Relaxed structures: Cmc21 Gd3GaO6(110) on P63mc MgTe(11-20)

3 cells of Gd3GaO6(110) on 2 of MgTe(11-20), with [1-10] along [0001]; the film is strained by +4.1% and −3.5% in the plane and −0.4% along its normal. The learned potential PET-MAD placed the film on the substrate, for up to three pairs of terminations. DFT then relaxed up to 6 Å on each side of the interface, with the rest of the substrate held and the rest of the film rigid, and the same atoms of each slab alone.

The interface (18 Ga, 54 Gd, 32 Mg, 108 O and 32 Te atoms), relaxed in r2SCAN+rVV10:
244
Lattice="7.4361 0 0 0 15.7768 0 0 0 51.2" pbc="T T F"
Te 4.574 1.471 6.769
Te 0.86 6.428 6.772
Te 4.574 9.36 6.769
Te 0.86 14.316 6.772
Mg 7.114 0.871 7.49
Mg 3.399 7.025 7.492
Mg 7.114 8.76 7.49
Mg 3.399 14.914 7.492
Te 0.951 2.617 9.226
Mg 3.771 2.609 9.154
Mg 0.056 5.284 9.152
Te 4.671 5.275 9.223
Te 0.951 10.505 9.226
Mg 3.771 10.497 9.154
Mg 0.056 13.173 9.152
Te 4.671 13.163 9.223
Mg 0.02 1.315 11.502
Te 4.665 1.315 11.502
Te 0.947 6.574 11.502
Mg 3.738 6.574 11.502
Mg 0.02 9.203 11.502
Te 4.665 9.203 11.502
Te 0.947 14.462 11.502
Mg 3.738 14.462 11.502
Te 0.947 2.63 13.779
Mg 3.738 2.63 13.779
Mg 0.02 5.259 13.779
Te 4.665 5.259 13.779
Te 0.947 10.518 13.779
Mg 3.738 10.518 13.779
Mg 0.02 13.147 13.779
Te 4.665 13.147 13.779
Mg 0.02 1.315 16.056
Te 4.665 1.315 16.056
Te 0.947 6.574 16.056
Mg 3.738 6.574 16.056
Mg 0.02 9.203 16.056
Te 4.665 9.203 16.056
Te 0.947 14.462 16.056
Mg 3.738 14.462 16.056
Te 0.924 10.599 18.227
Te 0.93 2.526 18.337
Mg 0.099 5.153 18.329
Mg 3.704 10.58 18.266
Mg 7.408 13.22 18.274
Te 4.739 5.238 18.404
Te 4.616 13.214 18.39
Mg 3.745 2.564 18.468
Mg 0.031 8.947 20.269
Mg 7.07 1.308 20.51
Te 1.272 6.474 20.527
Te 4.692 9.358 20.529
Te 0.806 14.506 20.613
Mg 3.62 14.556 20.651
Mg 4.081 6.654 20.756
Te 4.33 1.411 20.944
Mg 6.925 12.395 21.709
Te 0.797 10.224 22.505
Te 0.483 2.639 22.713
Mg 3.51 10.456 22.893
Te 4.55 13.042 22.862
Mg 0.638 5.472 23.025
Te 5.327 6.557 23.346
Mg 2.805 1.734 23.971
O 3.721 0.103 24.748
O 3.957 10.051 24.748
O 3.98 3.313 24.803
O 0.941 5.068 24.929
Gd 6.139 3.941 24.996
Gd 6.255 9.391 25.019
Gd 6.07 14.861 24.99
O 0.677 15.505 25.155
O 0.8 10.118 25.49
Ga 2.369 4.045 25.578
Ga 2.345 14.86 25.606
Ga 2.462 9.448 25.754
O 1.961 2.288 25.869
O 2.346 7.657 25.949
O 2.293 13.069 25.883
Gd 4.211 11.985 26.422
O 6.227 13.229 26.388
Gd 4.135 1.529 26.609
O 6.235 2.593 26.643
Gd 4.277 6.684 26.555
O 6.274 7.901 26.564
O 6.016 5.253 26.759
O 5.942 10.607 26.834
O 5.804 0.056 26.89
Gd 0.617 6.482 26.981
Gd 0.59 11.788 26.992
Gd 0.482 1.134 27.099
O 2.714 5.056 27.11
O 2.756 10.489 27.307
O 2.577 15.714 27.305
O 4.049 7.839 28.403
O 4.043 13.081 28.385
O 4.008 2.646 28.479
Gd 6.185 3.853 28.545
Gd 6.184 9.137 28.52
Gd 6.111 14.319 28.519
O 0.728 2.655 28.833
O 0.734 7.91 28.792
O 0.687 13.177 28.807
O 0.442 5.294 28.957
O 0.426 10.548 28.99
O 0.331 15.757 29.064
Gd 2.368 4.102 29.229
Gd 2.365 9.375 29.226
Gd 2.336 14.604 29.226
O 4.483 5.116 29.776
O 4.49 10.351 29.815
O 4.46 15.612 29.792
Ga 4.307 1.628 29.996
Ga 4.31 6.909 29.981
Ga 4.302 12.149 29.962
O 5.843 2.533 30.541
O 5.843 7.792 30.541
O 5.843 13.051 30.541
Gd 0.417 1.454 30.688
Gd 0.417 6.713 30.688
Gd 0.417 11.971 30.688
O 3.003 2.432 31.039
O 3.003 7.691 31.039
O 3.003 12.95 31.039
O 2.06 5.068 31.533
O 2.06 10.327 31.533
O 2.06 15.586 31.533
Gd 4.676 4.051 31.89
Gd 4.676 9.31 31.89
Gd 4.676 14.569 31.89
O 6.66 5.154 32.042
O 6.66 10.414 32.042
O 6.66 15.672 32.042
Ga 0.769 4.273 32.638
Ga 0.769 9.532 32.638
Ga 0.769 14.791 32.638
O 0.637 2.451 32.773
O 0.637 7.71 32.773
O 0.637 12.969 32.773
Gd 2.706 1.443 33.337
Gd 2.706 6.702 33.337
Gd 2.706 11.961 33.337
O 4.677 2.64 33.569
O 4.677 7.899 33.569
O 4.677 13.158 33.569
O 4.329 0.026 33.74
O 4.329 5.285 33.74
O 4.329 10.544 33.74
Gd 6.352 1.221 34.039
Gd 6.352 6.48 34.039
Gd 6.352 11.739 34.039
O 1.021 5.218 34.222
O 1.021 10.477 34.222
O 1.021 15.736 34.222
O 2.381 2.573 35.289
O 2.381 7.832 35.289
O 2.381 13.091 35.289
Gd 4.508 3.838 35.478
Gd 4.508 9.097 35.478
Gd 4.508 14.356 35.478
O 6.541 2.655 35.776
O 6.541 7.914 35.776
O 6.541 13.173 35.776
O 6.179 0.014 35.951
O 6.179 5.273 35.951
O 6.179 10.531 35.951
Gd 0.725 4.113 36.18
Gd 0.725 9.372 36.18
Gd 0.725 14.631 36.18
O 2.843 5.095 36.739
O 2.843 10.354 36.739
O 2.843 15.613 36.739
Ga 2.647 1.643 36.874
Ga 2.647 6.902 36.874
Ga 2.647 12.161 36.874
O 4.192 2.533 37.476
O 4.192 7.792 37.476
O 4.192 13.051 37.476
Gd 6.202 1.454 37.623
Gd 6.202 6.713 37.623
Gd 6.202 11.971 37.623
O 1.352 2.432 37.974
O 1.352 7.691 37.974
O 1.352 12.95 37.974
O 0.409 5.068 38.468
O 0.409 10.327 38.468
O 0.409 15.586 38.468
Gd 3.025 4.051 38.825
Gd 3.025 9.31 38.825
Gd 3.025 14.569 38.825
O 5.009 5.154 38.977
O 5.009 10.414 38.977
O 5.009 15.672 38.977
Ga 6.554 4.273 39.573
Ga 6.554 9.532 39.573
Ga 6.554 14.791 39.573
O 6.402 2.463 39.69
O 6.402 7.722 39.69
O 6.402 12.981 39.69
Gd 1.075 1.468 40.278
Gd 1.075 6.727 40.278
Gd 1.075 11.986 40.278
O 3.022 2.632 40.449
O 3.022 7.891 40.449
O 3.022 13.15 40.449
O 2.708 0.025 40.679
O 2.708 5.284 40.679
O 2.708 10.543 40.679
Gd 4.687 1.212 40.92
Gd 4.687 6.471 40.92
Gd 4.687 11.73 40.92
O 6.806 0.006 41.098
O 6.806 5.265 41.098
O 6.806 10.524 41.098
O 0.832 2.635 42.177
O 0.832 7.894 42.177
O 0.832 13.153 42.177
Gd 2.81 3.883 42.436
Gd 2.81 9.142 42.436
Gd 2.81 14.401 42.436
O 4.878 2.745 42.501
O 4.878 8.004 42.501
O 4.878 13.263 42.501
Gd 6.71 4.057 42.943
Gd 6.71 9.316 42.943
Gd 6.71 14.575 42.943
O 4.638 0.029 43.047
O 4.638 5.288 43.047
O 4.638 10.547 43.047
O 1.126 5.158 43.527
O 1.126 10.417 43.527
O 1.126 15.676 43.527
Ga 1.013 1.683 43.863
Ga 1.013 6.942 43.863
Ga 1.013 12.201 43.863
Gd 4.689 1.681 44.304
O 2.656 2.42 44.302
Gd 4.689 6.939 44.304
O 2.656 7.679 44.302
Gd 4.689 12.198 44.304
O 2.656 12.938 44.302
O 6.814 2.289 44.538
O 6.814 7.548 44.538
O 6.814 12.807 44.538

The strained slab of Cmc21 Gd3GaO6(110) alone (18 Ga, 54 Gd and 108 O atoms), relaxed in r2SCAN+rVV10:
180
Lattice="7.4361 0 0 0 15.7768 0 0 0 33.6" pbc="T T F"
O 4.038 4.923 6.925
O 4.038 10.182 6.925
O 4.038 15.441 6.925
Gd 6.184 4.293 7.124
O 0.79 5.066 7.144
Gd 6.184 9.552 7.124
O 0.79 10.325 7.144
Gd 6.184 14.811 7.124
O 0.79 15.584 7.144
Ga 2.411 4.322 7.617
Ga 2.411 9.581 7.617
Ga 2.411 14.84 7.617
O 2.276 2.544 7.959
O 2.276 7.803 7.959
O 2.276 13.062 7.959
Gd 4.154 1.444 8.542
O 6.207 2.665 8.452
Gd 4.154 6.703 8.542
O 6.207 7.923 8.452
Gd 4.154 11.962 8.542
O 6.207 13.182 8.452
O 6.002 0.107 8.944
O 6.002 5.366 8.944
O 6.002 10.625 8.943
Gd 0.612 1.253 9.06
Gd 0.612 6.512 9.06
Gd 0.612 11.771 9.06
O 2.602 5.244 9.313
O 2.602 10.503 9.313
O 2.602 15.762 9.313
O 4.042 2.594 10.451
O 4.042 7.853 10.451
O 4.042 13.112 10.451
Gd 6.154 3.845 10.581
Gd 6.154 9.104 10.581
Gd 6.154 14.363 10.581
O 0.692 2.669 10.841
O 0.692 7.928 10.841
O 0.692 13.187 10.841
O 0.397 0.023 11.056
O 0.397 5.282 11.056
O 0.397 10.54 11.056
Gd 2.349 4.109 11.255
Gd 2.349 9.368 11.255
Gd 2.349 14.627 11.255
O 4.475 5.099 11.828
O 4.475 10.358 11.828
O 4.475 15.617 11.828
Ga 4.3 1.639 12.012
Ga 4.3 6.897 12.012
Ga 4.3 12.156 12.012
O 5.838 2.533 12.579
O 5.838 7.792 12.579
O 5.838 13.05 12.579
Gd 0.412 1.453 12.726
Gd 0.412 6.712 12.726
Gd 0.412 11.971 12.726
O 2.998 2.432 13.078
O 2.998 7.691 13.078
O 2.998 12.95 13.078
O 2.055 5.068 13.572
O 2.055 10.327 13.572
O 2.055 15.586 13.572
Gd 4.671 4.051 13.928
Gd 4.671 9.31 13.928
Gd 4.671 14.569 13.928
O 6.655 5.154 14.08
O 6.655 10.413 14.08
O 6.655 15.672 14.08
Ga 0.764 4.273 14.676
Ga 0.764 9.532 14.676
Ga 0.764 14.791 14.676
O 0.632 2.451 14.811
O 0.632 7.71 14.811
O 0.632 12.969 14.811
Gd 2.701 1.443 15.376
Gd 2.701 6.702 15.376
Gd 2.701 11.961 15.376
O 4.672 2.64 15.607
O 4.672 7.899 15.607
O 4.672 13.158 15.607
O 4.324 0.025 15.779
O 4.324 5.284 15.779
O 4.324 10.543 15.779
Gd 6.347 1.221 16.077
Gd 6.347 6.48 16.077
Gd 6.347 11.739 16.077
O 1.016 5.218 16.261
O 1.016 10.477 16.261
O 1.016 15.736 16.261
O 2.376 2.573 17.327
O 2.376 7.832 17.327
O 2.376 13.09 17.327
Gd 4.503 3.838 17.517
Gd 4.503 9.097 17.517
Gd 4.503 14.355 17.517
O 6.536 2.655 17.814
O 6.536 7.914 17.814
O 6.536 13.173 17.814
O 6.174 0.013 17.989
O 6.174 5.272 17.989
O 6.174 10.531 17.989
Gd 0.72 4.113 18.218
Gd 0.72 9.372 18.218
Gd 0.72 14.631 18.218
O 2.838 5.095 18.777
O 2.838 10.354 18.777
O 2.838 15.612 18.777
Ga 2.642 1.643 18.912
Ga 2.642 6.902 18.912
Ga 2.642 12.16 18.912
O 4.187 2.533 19.514
O 4.187 7.792 19.514
O 4.187 13.05 19.514
Gd 6.197 1.453 19.661
Gd 6.197 6.712 19.661
Gd 6.197 11.971 19.661
O 1.347 2.432 20.013
O 1.347 7.691 20.013
O 1.347 12.95 20.013
O 0.404 5.068 20.507
O 0.404 10.327 20.507
O 0.404 15.586 20.507
Gd 3.02 4.051 20.863
Gd 3.02 9.31 20.863
Gd 3.02 14.569 20.863
O 5.004 5.154 21.015
O 5.004 10.413 21.015
O 5.004 15.672 21.015
Ga 6.549 4.273 21.611
Ga 6.549 9.532 21.611
Ga 6.549 14.791 21.611
O 6.397 2.463 21.729
O 6.397 7.722 21.729
O 6.397 12.981 21.729
Gd 1.07 1.468 22.317
Gd 1.07 6.727 22.317
Gd 1.07 11.986 22.317
O 3.017 2.632 22.488
O 3.017 7.891 22.488
O 3.017 13.149 22.488
O 2.704 0.025 22.717
O 2.704 5.284 22.717
O 2.704 10.543 22.717
Gd 4.682 1.211 22.959
Gd 4.682 6.47 22.959
Gd 4.682 11.729 22.959
O 6.801 0.006 23.136
O 6.801 5.265 23.136
O 6.801 10.524 23.136
O 0.827 2.635 24.215
O 0.827 7.894 24.215
O 0.827 13.153 24.215
O 4.873 2.745 24.54
Gd 2.805 3.882 24.474
O 4.873 8.004 24.54
Gd 2.805 9.142 24.474
O 4.873 13.263 24.54
Gd 2.805 14.4 24.474
Gd 6.705 4.057 24.981
Gd 6.705 9.316 24.981
Gd 6.705 14.575 24.981
O 4.633 0.029 25.085
O 4.633 5.288 25.085
O 4.633 10.547 25.085
O 1.121 5.158 25.566
O 1.121 10.417 25.566
O 1.121 15.675 25.566
Ga 1.008 1.683 25.901
Ga 1.008 6.942 25.901
Ga 1.008 12.201 25.901
Gd 4.684 1.68 26.342
O 2.651 2.42 26.34
Gd 4.684 6.939 26.342
O 2.651 7.679 26.34
Gd 4.684 12.198 26.342
O 2.651 12.938 26.34
O 6.809 2.289 26.576
O 6.809 7.547 26.576
O 6.809 12.806 26.576
